Relaxed structures: Fd-3m ZrW2(110) on Fm-3m Al(110)

3 cells of ZrW2(110) on 11 of Al(110), with [1-1-2] along [3-3-2]; the film is strained by +0.1% and +0.1% in the plane and −0.1% along its normal. The learned potential PET-MAD placed the film on the substrate, for up to three pairs of terminations. DFT then relaxed up to 6 Å on each side of the interface, with the rest of the substrate held and the rest of the film rigid, and the same atoms of each slab alone.

The interface (99 Al, 60 W and 30 Zr atoms), relaxed in r2SCAN+rVV10:
189
Lattice="-8.4381 -3.9777 0 5.6254 -11.9332 0 0 0 38.4" pbc="T T F"
Al -2.813 -11.933 6.952
Al 0 -11.933 6.952
Al 2.812 -11.933 6.952
Al -5.626 -7.955 6.952
Al -2.813 -7.955 6.952
Al 0 -7.955 6.952
Al 2.812 -7.955 6.952
Al -5.626 -3.977 6.952
Al -2.813 -3.977 6.952
Al 0 -3.977 6.952
Al 0 0.001 6.952
Al -1.407 -13.923 8.271
Al -4.22 -9.946 8.271
Al -1.407 -9.946 8.271
Al 1.406 -9.946 8.271
Al 4.218 -9.946 8.271
Al -7.033 -5.968 8.271
Al -4.22 -5.968 8.271
Al -1.407 -5.968 8.271
Al 1.406 -5.968 8.271
Al -4.22 -1.99 8.271
Al -1.407 -1.99 8.271
Al -2.812 -11.935 9.744
Al 0.001 -11.935 9.744
Al 2.814 -11.935 9.744
Al -5.624 -7.957 9.744
Al -2.812 -7.957 9.744
Al 0.001 -7.957 9.744
Al 2.814 -7.957 9.744
Al -5.624 -3.979 9.744
Al -2.812 -3.979 9.744
Al 0.001 -3.979 9.744
Al 0.001 -0.001 9.744
Al -1.405 -13.924 11.113
Al -4.218 -9.946 11.113
Al -1.405 -9.946 11.113
Al 1.407 -9.946 11.113
Al 4.22 -9.946 11.113
Al -7.031 -5.968 11.113
Al -4.218 -5.968 11.113
Al -1.405 -5.968 11.113
Al 1.407 -5.968 11.113
Al -4.218 -1.991 11.113
Al -1.405 -1.991 11.113
Al -2.813 -11.933 12.554
Al 0 -11.933 12.554
Al 2.813 -11.933 12.554
Al -5.625 -7.955 12.554
Al -2.813 -7.955 12.554
Al 0 -7.956 12.554
Al 2.813 -7.955 12.554
Al -5.625 -3.978 12.554
Al -2.813 -3.978 12.554
Al 0 -3.978 12.554
Al 0 0 12.554
Al 4.224 -9.951 13.868
Al -4.153 -9.942 13.894
Al 1.379 -9.928 13.924
Al -1.425 -2.073 13.889
Al -1.39 -13.868 14.003
Al -1.461 -9.948 13.994
Al -6.957 -6.009 13.956
Al -4.231 -5.952 13.986
Al 1.414 -6.018 14.019
Al -4.234 -1.997 13.986
Al -1.431 -5.84 14.123
Al -0.006 -0.061 15.136
Al 3.043 -7.946 15.342
Al 2.752 -11.964 15.353
Al -0.327 -7.94 15.376
Al -5.626 -3.996 15.403
Al -0.059 -11.799 15.492
Al -3.027 -7.849 15.508
Al -2.757 -11.947 15.557
Al -2.963 -3.973 15.609
Al 0.685 -3.948 15.65
Al -5.336 -9.265 16.128
Al 4.359 -10.208 16.545
Al -5.306 -6.604 16.497
Al -1.298 -2.044 16.48
Al 1.511 -9.728 16.605
Al -1.468 -14.196 16.819
Al 1.206 -13.727 16.807
Al -1.654 -9.846 16.929
Al -1.087 -5.479 16.922
Al 1.309 -7.004 17.089
Al -7.315 -5.03 17.27
Al 3.039 -12.19 18.323
Al -4.466 -10.895 18.299
Al -3.994 -8.26 18.338
Al -3.512 -5.598 18.362
Al -2.916 -2.991 18.516
Al -1.917 -12.474 18.705
Al 3.397 -9.53 18.691
Al -0.943 -7.548 18.709
Al 1.354 -4.951 18.692
Al -5.793 -3.641 18.745
Al 0.384 -10.491 18.783
Al -0.211 -2.426 18.829
W -3.069 -15.135 19.202
W -5.766 -6.51 19.321
W 0.926 -13.218 19.527
W -2.307 -9.891 19.521
W 1.75 -7.85 19.553
W -1.361 -4.758 19.57
W -7.297 -4.911 20.804
W -1.216 -14.199 20.861
Zr -3.762 -12.349 20.946
Zr -5.172 -9.4 20.916
Zr -2.858 -7.095 20.922
W 0.22 -6.271 20.948
W 0.719 -3.619 20.948
W -0.713 -11.57 20.96
Zr 2.325 -10.778 20.984
W -0.248 -8.919 20.959
Zr -4.195 -4.13 20.963
Zr -1.906 -1.761 20.991
W 0.928 -13.238 22.233
W 5.144 -11.228 22.18
W -2.373 -9.896 22.239
W -5.639 -6.575 22.189
W 1.874 -7.919 22.252
W -1.43 -4.608 22.252
Zr -6.124 -3.777 23.55
Zr -1.897 -12.734 23.572
W 3.047 -12.226 23.578
W -4.47 -10.896 23.577
Zr 0.454 -10.41 23.591
W 3.513 -9.579 23.571
W -4.01 -8.244 23.567
Zr -0.96 -7.423 23.591
W -3.545 -5.601 23.573
Zr 1.4 -5.087 23.58
W -3.065 -2.946 23.586
Zr -0.005 -2.107 23.561
W 0.922 -13.22 24.926
W 5.14 -11.232 24.925
W -2.361 -9.906 24.925
W 1.86 -7.917 24.926
W -5.641 -6.591 24.926
W -1.423 -4.603 24.925
W -1.189 -14.216 26.269
Zr -3.766 -12.393 26.269
W -0.719 -11.565 26.268
Zr 2.329 -10.735 26.27
Zr -5.171 -9.409 26.27
W -0.251 -8.912 26.269
Zr -2.829 -7.089 26.269
W 0.218 -6.261 26.268
W -7.282 -4.935 26.268
Zr -4.234 -4.105 26.27
W 0.687 -3.609 26.269
Zr -1.891 -1.785 26.269
W 0.926 -13.221 27.598
W 5.141 -11.232 27.599
W -2.36 -9.906 27.599
W 1.864 -7.917 27.598
W -5.636 -6.591 27.598
W -1.422 -4.602 27.599
Zr -1.865 -12.731 28.963
W 3.033 -12.228 28.983
W -4.468 -10.902 28.983
Zr 0.43 -10.401 28.961
W 3.504 -9.576 28.982
W -3.997 -8.25 28.982
Zr -0.927 -7.427 28.963
W -3.53 -5.598 28.983
Zr 1.367 -5.097 28.961
Zr -6.133 -3.771 28.961
W -3.059 -2.946 28.982
Zr 0.01 -2.124 28.963
W 0.933 -13.221 30.357
W 5.143 -11.231 30.364
W -2.357 -9.905 30.364
W 1.87 -7.917 30.357
W -5.63 -6.591 30.357
W -1.42 -4.601 30.364
W -1.182 -14.212 31.501
Zr -3.714 -12.401 31.456
W -0.713 -11.566 31.5
Zr 2.283 -10.724 31.456
Zr -5.218 -9.398 31.456
W -0.244 -8.908 31.501
Zr -2.776 -7.097 31.456
W 0.224 -6.262 31.5
W -7.276 -4.936 31.5
Zr -4.28 -4.095 31.456
W 0.693 -3.605 31.501
Zr -1.839 -1.794 31.456

The strained slab of Fd-3m ZrW2(110) alone (60 W and 30 Zr atoms), relaxed in r2SCAN+rVV10:
90
Lattice="-8.4381 -3.9777 0 5.6254 -11.9332 0 0 0 25.6" pbc="T T F"
W 0.99 -13.236 6.915
W 5.085 -11.238 6.915
W -2.416 -9.912 6.915
W 1.928 -7.932 6.915
W -5.573 -6.606 6.915
W -1.478 -4.608 6.915
W -1.182 -14.225 8.009
W -0.713 -11.573 8.004
W -0.244 -8.921 8.009
W 0.225 -6.269 8.004
W -7.276 -4.944 8.004
W 0.693 -3.618 8.009
Zr -3.765 -12.401 8.102
Zr 2.339 -10.746 8.102
Zr -5.161 -9.42 8.102
Zr -2.828 -7.098 8.102
Zr -4.224 -4.116 8.102
Zr -1.89 -1.794 8.102
W 0.93 -13.232 9.391
W 5.145 -11.241 9.391
W -2.355 -9.915 9.391
W 1.867 -7.928 9.391
W -5.633 -6.602 9.391
W -1.418 -4.611 9.391
Zr -1.883 -12.733 10.725
Zr 0.457 -10.413 10.725
Zr -0.946 -7.43 10.725
Zr 1.395 -5.109 10.726
Zr -6.106 -3.783 10.725
Zr -0.008 -2.126 10.725
W 3.037 -12.236 10.764
W -4.463 -10.91 10.764
W 3.506 -9.584 10.76
W -3.994 -8.258 10.76
W -3.526 -5.606 10.764
W -3.057 -2.955 10.76
W 0.929 -13.23 12.089
W 5.146 -11.242 12.089
W -2.354 -9.916 12.089
W 1.866 -7.926 12.089
W -5.634 -6.601 12.089
W -1.417 -4.612 12.089
W -1.182 -14.226 13.432
Zr -3.76 -12.402 13.432
W -0.713 -11.574 13.432
Zr 2.335 -10.744 13.433
Zr -5.165 -9.418 13.433
W -0.245 -8.922 13.432
Zr -2.822 -7.099 13.432
W 0.224 -6.271 13.432
W -7.276 -4.945 13.432
Zr -4.228 -4.115 13.433
W 0.693 -3.618 13.432
Zr -1.885 -1.795 13.432
W 0.933 -13.23 14.761
W 5.147 -11.241 14.762
W -2.354 -9.915 14.762
W 1.87 -7.927 14.761
W -5.63 -6.601 14.761
W -1.416 -4.612 14.762
Zr -1.858 -12.741 16.126
W 3.039 -12.238 16.146
W -4.462 -10.912 16.146
Zr 0.436 -10.411 16.125
W 3.51 -9.585 16.145
W -3.99 -8.26 16.145
Zr -0.921 -7.437 16.126
W -3.524 -5.608 16.146
Zr 1.374 -5.107 16.125
Zr -6.127 -3.781 16.125
W -3.053 -2.956 16.145
Zr 0.017 -2.133 16.126
W 0.939 -13.23 17.521
W 5.149 -11.241 17.527
W -2.351 -9.915 17.527
W 1.877 -7.927 17.521
W -5.624 -6.601 17.521
W -1.414 -4.611 17.527
Zr -3.708 -12.411 18.62
Zr 2.289 -10.734 18.619
Zr -5.211 -9.408 18.619
Zr -2.77 -7.107 18.62
Zr -4.274 -4.104 18.619
Zr -1.833 -1.803 18.62
W -1.176 -14.222 18.664
W -0.707 -11.575 18.663
W -0.238 -8.918 18.664
W 0.23 -6.272 18.663
W -7.27 -4.946 18.663
W 0.7 -3.614 18.664

The interface (99 Al, 60 W and 30 Zr atoms), relaxed in r2SCAN+rVV10:
189
Lattice="-8.4381 -3.9777 0 5.6254 -11.9332 0 0 0 38.4" pbc="T T F"
Al -2.813 -11.933 6.508
Al 0 -11.933 6.508
Al 2.812 -11.933 6.508
Al -5.626 -7.955 6.508
Al -2.813 -7.955 6.508
Al 0 -7.955 6.508
Al 2.812 -7.955 6.508
Al -5.626 -3.977 6.508
Al -2.813 -3.977 6.508
Al 0 -3.977 6.508
Al 0 0.001 6.508
Al -1.407 -13.923 7.827
Al -4.22 -9.946 7.827
Al -1.407 -9.946 7.827
Al 1.406 -9.946 7.827
Al 4.218 -9.946 7.827
Al -7.033 -5.968 7.827
Al -4.22 -5.968 7.827
Al -1.407 -5.968 7.827
Al 1.406 -5.968 7.827
Al -4.22 -1.99 7.827
Al -1.407 -1.99 7.827
Al -2.812 -11.935 9.3
Al 0.001 -11.935 9.3
Al 2.814 -11.935 9.3
Al -5.624 -7.957 9.3
Al -2.812 -7.957 9.3
Al 0.001 -7.957 9.3
Al 2.814 -7.957 9.3
Al -5.624 -3.979 9.3
Al -2.812 -3.979 9.3
Al 0.001 -3.979 9.3
Al 0.001 -0.001 9.3
Al -1.405 -13.924 10.669
Al -4.218 -9.946 10.669
Al -1.405 -9.946 10.669
Al 1.407 -9.946 10.669
Al 4.22 -9.946 10.669
Al -7.031 -5.968 10.669
Al -4.218 -5.968 10.669
Al -1.405 -5.968 10.669
Al 1.407 -5.968 10.669
Al -4.218 -1.991 10.669
Al -1.405 -1.991 10.669
Al -2.813 -11.933 12.11
Al 0 -11.933 12.11
Al 2.813 -11.933 12.11
Al -5.625 -7.955 12.11
Al -2.813 -7.955 12.11
Al 0 -7.956 12.11
Al 2.813 -7.955 12.11
Al -5.625 -3.978 12.11
Al -2.813 -3.978 12.11
Al 0 -3.978 12.11
Al 0 0 12.11
Al -1.462 -6.017 13.446
Al -4.147 -10.013 13.506
Al 1.437 -9.946 13.511
Al 4.234 -9.902 13.516
Al -7.095 -5.984 13.494
Al -4.151 -5.874 13.507
Al 1.444 -5.91 13.548
Al -1.414 -13.981 13.584
Al -1.304 -9.981 13.606
Al -4.269 -2.012 13.553
Al -1.53 -1.944 13.559
Al -5.242 -7.881 14.785
Al -0.341 -4.006 14.83
Al -2.733 -11.972 15.005
Al 0.234 -11.898 15.012
Al -2.551 -8.146 15.108
Al 2.567 -8.005 15.051
Al -5.7 -4.164 15.053
Al -0.22 -0.121 15.07
Al -2.942 -3.782 15.233
Al -0.106 -6.918 15.549
Al 3.098 -10.599 15.786
Al 2.533 -13.128 15.907
Al 0.321 -9.486 16.124
Al -7.043 -6.339 16.131
Al -0.989 -13.935 16.243
Al -4.441 -10.094 16.192
Al -3.955 -5.977 16.26
Al 1.518 -4.989 16.336
Al -1.339 -4.673 17.428
Al -2.223 -9.934 17.504
Al -0.96 -1.954 17.459
Al -2.865 -12.543 17.616
Al 5.262 -11.234 17.578
Al -1.883 -7.295 17.642
Al 0.195 -11.782 17.88
Al -4.939 -7.932 17.937
Al -4.129 -2.784 17.877
Al 2.521 -9.236 17.954
Al -6.209 -4.845 18
Al 1.053 -6.646 18.076
W 0.807 -3.55 18.628
W -0.163 -8.984 18.75
W -1.127 -14.164 18.832
Al 3.062 -12.202 18.793
Al -4.426 -10.83 18.891
Al -3.469 -5.56 18.905
W 1.414 -10.562 20.15
W 0.963 -13.175 20.167
Zr -1.647 -11.362 20.172
Zr 4.434 -9.7 20.188
Zr -3.068 -8.38 20.217
W 1.888 -7.885 20.225
W -5.653 -6.532 20.18
Zr -0.74 -6.052 20.209
W 2.313 -5.217 20.156
W -5.124 -3.9 20.214
Zr -2.104 -3.078 20.157
Zr 0.225 -0.748 20.17
W -1.2 -14.171 21.497
W 3.05 -12.191 21.496
W -4.466 -10.855 21.53
W -0.268 -8.877 21.479
W -3.525 -5.559 21.535
W 0.667 -3.568 21.465
W -2.825 -12.518 22.839
Zr 0.23 -11.693 22.825
W 5.14 -11.195 22.833
W -2.356 -9.869 22.834
Zr 2.557 -9.37 22.84
Zr -4.956 -8.041 22.844
W -1.887 -7.216 22.842
Zr 1.153 -6.386 22.839
Zr -6.348 -5.064 22.837
W -1.416 -4.56 22.832
Zr -3.995 -2.738 22.84
W -0.948 -1.913 22.82
W -1.182 -14.176 24.181
W 3.042 -12.191 24.201
W -4.462 -10.861 24.208
W -0.244 -8.878 24.179
W -3.521 -5.559 24.211
W 0.688 -3.568 24.181
W 0.922 -13.182 25.536
Zr -1.655 -11.359 25.536
W 1.391 -10.531 25.535
Zr 4.44 -9.701 25.537
Zr -3.061 -8.375 25.537
W 1.86 -7.879 25.536
W -5.641 -6.553 25.536
Zr -0.718 -6.056 25.536
W 2.329 -5.227 25.535
W -5.172 -3.901 25.535
Zr -2.123 -3.071 25.537
Zr 0.22 -0.752 25.536
W -1.191 -14.176 26.858
W 3.026 -12.185 26.87
W -4.475 -10.86 26.87
W -0.254 -8.872 26.858
W -3.537 -5.556 26.87
W 0.684 -3.568 26.858
W -2.845 -12.505 28.223
Zr 0.251 -11.698 28.229
W 5.118 -11.203 28.224
W -2.383 -9.877 28.224
W -1.907 -7.201 28.223
Zr 1.189 -6.394 28.229
Zr -6.312 -5.068 28.229
W -1.445 -4.573 28.224
W -0.97 -1.898 28.223
Zr 2.572 -9.374 28.253
Zr -4.928 -8.048 28.253
Zr -3.991 -2.744 28.253
W -1.187 -14.176 29.501
W -0.25 -8.872 29.501
W 0.688 -3.569 29.501
W 3.04 -12.19 29.666
W -4.461 -10.864 29.666
W -3.523 -5.56 29.666
Zr -1.567 -11.375 30.782
Zr 4.52 -9.717 30.794
Zr -2.98 -8.391 30.794
Zr -0.629 -6.071 30.782
Zr -2.043 -3.087 30.794
Zr 0.308 -0.767 30.782
W 0.952 -13.169 30.876
W 1.415 -10.561 30.875
W 1.889 -7.865 30.876
W -5.611 -6.539 30.876
W 2.352 -5.257 30.875
W -5.149 -3.931 30.875
W -1.16 -14.187 31.956
W -0.222 -8.883 31.956
W 0.716 -3.579 31.956

The strained slab of Fd-3m ZrW2(110) alone (60 W and 30 Zr atoms), relaxed in r2SCAN+rVV10:
90
Lattice="-8.4381 -3.9777 0 5.6254 -11.9332 0 0 0 25.92" pbc="T T F"
W -1.152 -14.181 6.49
W -0.214 -8.877 6.49
W 0.723 -3.574 6.489
W 0.968 -13.188 7.606
W 1.44 -10.553 7.59
Zr 4.495 -9.71 7.623
Zr -3.005 -8.384 7.625
W 1.905 -7.884 7.607
W -5.595 -6.56 7.606
W 2.378 -5.248 7.589
W -5.123 -3.923 7.591
Zr -2.068 -3.08 7.624
Zr -1.536 -11.38 7.666
Zr -0.598 -6.076 7.666
Zr 0.339 -0.773 7.666
W 3.013 -12.19 8.866
W -4.488 -10.863 8.866
W -3.55 -5.56 8.867
W -1.156 -14.19 8.975
W -0.218 -8.887 8.975
W 0.719 -3.584 8.975
Zr 2.582 -9.381 10.248
Zr -4.919 -8.055 10.248
Zr -3.981 -2.751 10.248
W -2.822 -12.523 10.266
Zr 0.252 -11.703 10.272
W 5.143 -11.203 10.27
W -2.358 -9.877 10.27
W -1.884 -7.219 10.267
Zr 1.189 -6.399 10.272
Zr -6.311 -5.073 10.272
W -1.42 -4.573 10.27
W -0.947 -1.916 10.266
W -1.176 -14.187 11.63
W 3.044 -12.194 11.618
W -4.457 -10.868 11.618
W -0.239 -8.883 11.63
W -3.519 -5.564 11.618
W 0.699 -3.579 11.63
W 0.928 -13.189 12.961
Zr -1.649 -11.366 12.961
W 1.397 -10.538 12.961
Zr 4.446 -9.708 12.962
Zr -3.055 -8.382 12.962
W 1.866 -7.886 12.961
W -5.635 -6.56 12.961
Zr -0.712 -6.062 12.961
W 2.335 -5.234 12.961
W -5.166 -3.908 12.961
Zr -2.117 -3.078 12.962
Zr 0.226 -0.759 12.961
W -1.185 -14.183 14.283
W 3.032 -12.192 14.296
W -4.469 -10.866 14.296
W -0.248 -8.879 14.283
W -3.531 -5.563 14.296
W 0.69 -3.575 14.283
W -2.839 -12.512 15.649
W 5.124 -11.21 15.649
W -2.377 -9.884 15.649
W -1.901 -7.208 15.649
W -1.439 -4.58 15.649
W -0.964 -1.905 15.649
Zr 0.257 -11.705 15.655
Zr 2.578 -9.381 15.679
Zr -4.922 -8.055 15.679
Zr 1.195 -6.401 15.655
Zr -6.306 -5.075 15.655
Zr -3.985 -2.751 15.679
W -1.181 -14.183 16.926
W -0.244 -8.879 16.926
W 0.694 -3.576 16.926
W 3.046 -12.197 17.092
W -4.454 -10.871 17.092
W -3.517 -5.567 17.092
Zr -1.561 -11.382 18.208
Zr 4.526 -9.724 18.219
Zr -2.974 -8.398 18.219
Zr -0.623 -6.078 18.208
Zr -2.037 -3.094 18.219
Zr 0.314 -0.774 18.208
W 0.958 -13.176 18.302
W 1.421 -10.568 18.3
W 1.896 -7.872 18.302
W -5.605 -6.546 18.302
W 2.358 -5.264 18.3
W -5.142 -3.938 18.3
W -1.154 -14.194 19.381
W -0.216 -8.89 19.381
W 0.722 -3.586 19.381

The interface (99 Al, 60 W and 30 Zr atoms), relaxed in r2SCAN+rVV10:
189
Lattice="-8.4381 -3.9777 0 5.6254 -11.9332 0 0 0 38.4" pbc="T T F"
Al -2.813 -11.933 6.619
Al 0 -11.933 6.619
Al 2.812 -11.933 6.619
Al -5.626 -7.955 6.619
Al -2.813 -7.955 6.619
Al 0 -7.955 6.619
Al 2.812 -7.955 6.619
Al -5.626 -3.977 6.619
Al -2.813 -3.977 6.619
Al 0 -3.977 6.619
Al 0 0.001 6.619
Al -1.407 -13.923 7.938
Al -4.22 -9.946 7.938
Al -1.407 -9.946 7.938
Al 1.406 -9.946 7.938
Al 4.218 -9.946 7.938
Al -7.033 -5.968 7.938
Al -4.22 -5.968 7.938
Al -1.407 -5.968 7.938
Al 1.406 -5.968 7.938
Al -4.22 -1.99 7.938
Al -1.407 -1.99 7.938
Al -2.812 -11.935 9.411
Al 0.001 -11.935 9.411
Al 2.814 -11.935 9.411
Al -5.624 -7.957 9.411
Al -2.812 -7.957 9.411
Al 0.001 -7.957 9.411
Al 2.814 -7.957 9.411
Al -5.624 -3.979 9.411
Al -2.812 -3.979 9.411
Al 0.001 -3.979 9.411
Al 0.001 -0.001 9.411
Al -1.405 -13.924 10.781
Al -4.218 -9.946 10.781
Al -1.405 -9.946 10.781
Al 1.407 -9.946 10.781
Al 4.22 -9.946 10.781
Al -7.031 -5.968 10.781
Al -4.218 -5.968 10.781
Al -1.405 -5.968 10.781
Al 1.407 -5.968 10.781
Al -4.218 -1.991 10.781
Al -1.405 -1.991 10.781
Al -2.813 -11.933 12.221
Al 0 -11.933 12.221
Al 2.813 -11.933 12.221
Al -5.625 -7.955 12.221
Al -2.813 -7.955 12.221
Al 0 -7.956 12.221
Al 2.813 -7.955 12.221
Al -5.625 -3.978 12.221
Al -2.813 -3.978 12.221
Al 0 -3.978 12.221
Al 0 0 12.221
Al -1.38 -13.937 13.575
Al -4.22 -9.934 13.574
Al 1.406 -9.903 13.615
Al 4.165 -9.916 13.626
Al -7.039 -5.965 13.598
Al -1.361 -2.062 13.585
Al 1.396 -13.922 13.674
Al -4.229 -5.964 13.675
Al -1.409 -5.997 13.748
Al 1.394 -6.005 13.704
Al -1.351 -9.902 13.782
Al -2.772 -11.974 14.972
Al 5.466 -11.789 15.061
Al 2.694 -7.975 15.064
Al -2.909 -7.876 15.063
Al -5.591 -4.052 15.095
Al -5.679 -7.927 15.161
Al 0.024 -4.195 15.172
Al -2.835 -4.032 15.239
Al 0.517 -11.755 15.31
Al -0.089 -7.917 15.418
Al -2.592 -1.263 15.723
Al 2.855 -10.517 15.985
Al -0.919 -13.728 16.155
Al -4.38 -9.976 16.193
Al -7.146 -5.979 16.215
Al -1.635 -5.999 17.032
Al -1.213 -3.265 17.336
Al -3.25 -13.88 17.353
Al -2.084 -8.724 17.377
Al -2.478 -11.347 17.486
Al -0.613 -0.63 17.52
Al 1.579 -5.145 17.648
Al 2.766 -8.177 17.745
Al -4.863 -6.908 17.701
Al 1.496 -13.416 17.789
Al 0.515 -10.539 17.756
Al -6.045 -3.948 17.81
Al 0.008 -7.628 18.544
Al -3.292 -4.418 18.601
Al 3.215 -11.029 18.702
Al -1.052 -13.069 18.785
Al -4.177 -9.684 18.765
Al 0.878 -2.395 18.773
Zr -2.837 -7.19 19.938
Zr -0.483 -4.875 19.93
Zr -3.785 -12.498 20.03
W 1.119 -11.996 20.047
Zr -1.42 -10.177 19.992
W 1.594 -9.333 19.989
W -5.888 -8.034 20.011
W 2.067 -6.685 19.966
W -5.385 -5.402 20.014
W -4.945 -2.749 20.025
Zr -1.93 -1.889 19.98
Zr -2.388 -15.487 20.058
W 3.251 -11.01 21.349
W -0.046 -7.682 21.287
W -3.282 -4.39 21.305
W -0.98 -13.003 21.381
W -4.242 -9.684 21.357
W 0.904 -2.395 21.364
W -2.133 -8.687 22.641
W -1.663 -6.039 22.628
Zr 1.372 -5.215 22.649
W -1.205 -3.391 22.642
W -3.087 -13.996 22.674
Zr 1.846 -13.503 22.67
W -2.611 -11.339 22.672
Zr 0.439 -10.507 22.666
Zr 2.766 -8.185 22.66
Zr -4.708 -6.868 22.657
Zr -6.114 -3.895 22.675
W -0.741 -0.74 22.667
W -0.972 -13.004 24.035
W 3.249 -11.008 24.027
W -4.247 -9.683 24.026
W -0.035 -7.695 24.009
W -3.302 -4.386 24.015
W 0.905 -2.399 24.027
Zr -2.374 -15.488 25.362
Zr -3.78 -12.504 25.362
W 1.141 -12.007 25.361
Zr -1.437 -10.184 25.362
W 1.61 -9.356 25.361
W -5.891 -8.03 25.361
Zr -2.842 -7.2 25.362
W 2.079 -6.704 25.361
W -5.422 -5.378 25.361
Zr -0.499 -4.88 25.362
W -4.953 -2.726 25.361
Zr -1.904 -1.896 25.362
W -0.967 -13.001 26.706
W 3.25 -11.012 26.706
W -4.25 -9.686 26.706
W -0.03 -7.697 26.706
W -3.313 -4.383 26.706
W 0.908 -2.393 26.706
W -3.077 -13.998 28.043
W -2.607 -11.346 28.043
W -2.139 -8.694 28.043
W -1.669 -6.043 28.043
W -1.202 -3.39 28.043
W -0.732 -0.739 28.043
Zr 1.844 -13.5 28.084
Zr 0.439 -10.518 28.084
Zr 2.782 -8.197 28.084
Zr -4.718 -6.871 28.084
Zr 1.377 -5.214 28.084
Zr -6.123 -3.888 28.084
W -0.977 -13 29.398
W 3.263 -11.016 29.398
W -4.237 -9.69 29.398
W -0.039 -7.697 29.398
W -3.3 -4.386 29.398
W 0.898 -2.393 29.398
Zr -2.366 -15.49 30.682
Zr -3.785 -12.504 30.683
Zr -1.429 -10.186 30.682
Zr -2.847 -7.201 30.683
Zr -0.491 -4.882 30.682
Zr -1.91 -1.897 30.683
W 1.136 -12.014 30.805
W 1.614 -9.366 30.803
W -5.886 -8.04 30.803
W 2.074 -6.711 30.805
W -5.426 -5.385 30.805
W -4.949 -2.736 30.803
W -1.062 -12.986 31.859
W 3.345 -11.039 31.859
W -4.155 -9.713 31.859
W -0.124 -7.683 31.859
W -3.218 -4.409 31.859
W 0.813 -2.379 31.859

The strained slab of Fd-3m ZrW2(110) alone (60 W and 30 Zr atoms), relaxed in r2SCAN+rVV10:
90
Lattice="-8.4381 -3.9777 0 5.6254 -11.9332 0 0 0 25.6" pbc="T T F"
Zr -2.296 -15.514 6.917
Zr -3.846 -12.501 6.918
W 1.147 -12.018 6.913
Zr -1.359 -10.21 6.917
W 1.616 -9.367 6.922
W -5.884 -8.041 6.922
Zr -2.909 -7.197 6.918
W 2.085 -6.715 6.913
W -5.415 -5.389 6.913
Zr -0.421 -4.906 6.917
W -4.946 -2.737 6.922
Zr -1.971 -1.894 6.918
W -0.947 -13.011 8.125
W 3.242 -11.026 8.126
W -4.259 -9.7 8.125
W -0.009 -7.707 8.125
W -3.321 -4.397 8.125
W 0.929 -2.403 8.125
W -3.071 -14.007 9.464
Zr 1.835 -13.508 9.482
W -2.603 -11.355 9.462
Zr 0.461 -10.529 9.481
W -2.134 -8.704 9.464
Zr 2.772 -8.204 9.482
Zr -4.728 -6.878 9.482
W -1.665 -6.052 9.462
Zr 1.398 -5.226 9.481
Zr -6.102 -3.9 9.481
W -1.196 -3.4 9.464
W -0.727 -0.748 9.462
W -0.968 -13.015 10.84
W 3.263 -11.022 10.84
W -4.237 -9.696 10.84
W -0.03 -7.711 10.84
W -3.3 -4.393 10.84
W 0.907 -2.407 10.84
Zr -2.368 -15.499 12.167
Zr -3.773 -12.515 12.168
W 1.147 -12.019 12.167
Zr -1.431 -10.195 12.167
W 1.616 -9.367 12.166
W -5.884 -8.041 12.166
Zr -2.836 -7.211 12.168
W 2.085 -6.715 12.167
W -5.416 -5.389 12.167
Zr -0.493 -4.892 12.167
W -4.947 -2.738 12.166
Zr -1.898 -1.908 12.168
W -0.961 -13.012 13.512
W 3.257 -11.024 13.512
W -4.244 -9.698 13.512
W -0.023 -7.708 13.512
W -3.306 -4.394 13.512
W 0.914 -2.405 13.512
W -3.071 -14.009 14.848
W -2.601 -11.358 14.848
W -2.133 -8.706 14.848
W -1.663 -6.054 14.848
W -1.195 -3.402 14.848
W -0.726 -0.751 14.848
Zr 1.851 -13.512 14.89
Zr 0.446 -10.529 14.889
Zr 2.788 -8.208 14.89
Zr -4.712 -6.882 14.89
Zr 1.383 -5.226 14.889
Zr -6.117 -3.9 14.889
W -0.97 -13.012 16.203
W 3.27 -11.028 16.204
W -4.231 -9.702 16.204
W -0.033 -7.708 16.203
W -3.293 -4.398 16.204
W 0.905 -2.405 16.203
Zr -2.36 -15.501 17.487
Zr -3.779 -12.516 17.488
Zr -1.422 -10.197 17.487
Zr -2.841 -7.212 17.488
Zr -0.485 -4.894 17.487
Zr -1.903 -1.909 17.488
W 1.143 -12.026 17.61
W 1.621 -9.377 17.608
W -5.88 -8.051 17.608
W 2.08 -6.722 17.61
W -5.42 -5.396 17.61
W -4.942 -2.748 17.608
W -1.055 -12.998 18.664
W 3.352 -11.05 18.664
W -4.149 -9.724 18.664
W -0.118 -7.694 18.664
W -3.211 -4.421 18.664
W 0.82 -2.39 18.664
